Relaxed crystal structures

K3FeO4 (Pnma), relaxed in r2SCAN+U:
{"group": "Pnma", "cell": {"a": 7.643, "b": 9.036, "c": 7.786}, "sites": [["K", "4c", 0.1703, 0.25, 0.0571], ["K", "8d", 0.0355, 0.5354, 0.2807], ["Fe", "4c", 0.2269, 0.25, 0.5079], ["O", "4c", 0.0216, 0.25, 0.4233], ["O", "4c", 0.214, 0.25, 0.7255], ["O", "8d", 0.185, 0.5786, 0.9581]]}

K3VO4 (Pnma), no spin, relaxed in r2SCAN+U:
{"group": "Pnma", "cell": {"a": 7.741, "b": 8.665, "c": 8.307}, "sites": [["K", "4c", 0.1668, 0.25, 0.0314], ["K", "8d", 0.0448, 0.5292, 0.2743], ["V", "4c", 0.22, 0.25, 0.5115], ["O", "4c", 0.0137, 0.25, 0.4351], ["O", "4c", 0.2095, 0.25, 0.7186], ["O", "8d", 0.1743, 0.586, 0.952]]}

Sr3V2O7 (I4/mmm), no spin, relaxed in r2SCAN+U:
{"group": "I4/mmm", "cell": {"a": 3.814, "c": 20.256}, "sites": [["Sr", "2a", 0, 0, 0], ["Sr", "4e", 0, 0, 0.1847], ["V", "4e", 0, 0, 0.405], ["O", "2b", 0, 0, 0.5], ["O", "4e", 0, 0, 0.3078], ["O", "8g", 0, 0.5, 0.0948]]}
